Relaxed structures: Y3AuZn2Al3

In Y3AuZn2Al3, a fraction x of the Al atoms was replaced by Ga. Every composition used one cell of 9 atoms with 3 of these sites, and the atoms and the lattice relaxed.

Y3AuZn2Al3 (P-62m), relaxed in BEEF-vdW (VASP):
{"group": "P-62m", "cell": {"a": 7.067, "c": 4.3}, "sites": [["Al", "3g", 0, 0.7582, 0.5], ["Au", "1a", 0, 0, 0], ["Y", "3f", 0, 0.4223, 0], ["Zn", "2d", "1/3", "2/3", 0.5]]}

Y3AuZn2Al2Ga (Amm2), relaxed in PBEsol (VASP):
{"group": "Amm2", "cell": {"a": 4.224, "b": 12.024, "c": 6.966}, "sites": [["Al", "4e", 0.5, 0.1205, 0.1217], ["Au", "2a", 0, 0, 0.0064], ["Ga", "2b", 0.5, 0, 0.7494], ["Y", "2a", 0, 0, 0.4257], ["Y", "4d", 0, 0.2097, 0.789], ["Zn", "4e", 0.5, 0.1684, 0.4986]]}

Y3AuZn2Al2Ga (Amm2), relaxed in BEEF-vdW (VASP):
{"group": "Amm2", "cell": {"a": 4.301, "b": 12.185, "c": 7.09}, "sites": [["Al", "4e", 0.5, 0.1204, 0.1229], ["Au", "2a", 0, 0, 0.0089], ["Ga", "2b", 0.5, 0, 0.7484], ["Y", "2a", 0, 0, 0.4251], ["Y", "4d", 0, 0.2095, 0.7887], ["Zn", "4e", 0.5, 0.1695, 0.4972]]}

Y3AuZn2AlGa2 (Amm2), relaxed in PBEsol (VASP):
{"group": "Amm2", "cell": {"a": 4.214, "b": 12.065, "c": 6.914}, "sites": [["Al", "2b", 0.5, 0, 0.7602], ["Au", "2a", 0, 0, 0.9935], ["Ga", "4e", 0.5, 0.1266, 0.1235], ["Y", "2a", 0, 0, 0.4177], ["Y", "4d", 0, 0.2119, 0.7897], ["Zn", "4e", 0.5, 0.1644, 0.5012]]}

Y3AuZn2AlGa2 (Amm2), relaxed in BEEF-vdW (VASP):
{"group": "Amm2", "cell": {"a": 4.3, "b": 12.31, "c": 7.017}, "sites": [["Al", "2b", 0.5, 0, 0.7596], ["Au", "2a", 0, 0, 0.9908], ["Ga", "4e", 0.5, 0.1277, 0.1232], ["Y", "2a", 0, 0, 0.4177], ["Y", "4d", 0, 0.2116, 0.7906], ["Zn", "4e", 0.5, 0.1633, 0.5022]]}

Y3AuZn2Ga3 (P-62m), relaxed in PBEsol (VASP):
{"group": "P-62m", "cell": {"a": 6.935, "c": 4.197}, "sites": [["Au", "1a", 0, 0, 0], ["Ga", "3g", 0, 0.7487, 0.5], ["Y", "3f", 0, 0.4202, 0], ["Zn", "2d", "1/3", "2/3", 0.5]]}

Y3AuZn2Ga3 (P-62m), relaxed in BEEF-vdW (VASP):
{"group": "P-62m", "cell": {"a": 7.074, "c": 4.285}, "sites": [["Au", "1a", 0, 0, 0], ["Ga", "3g", 0, 0.7465, 0.5], ["Y", "3f", 0, 0.4193, 0], ["Zn", "2d", "1/3", "2/3", 0.5]]}
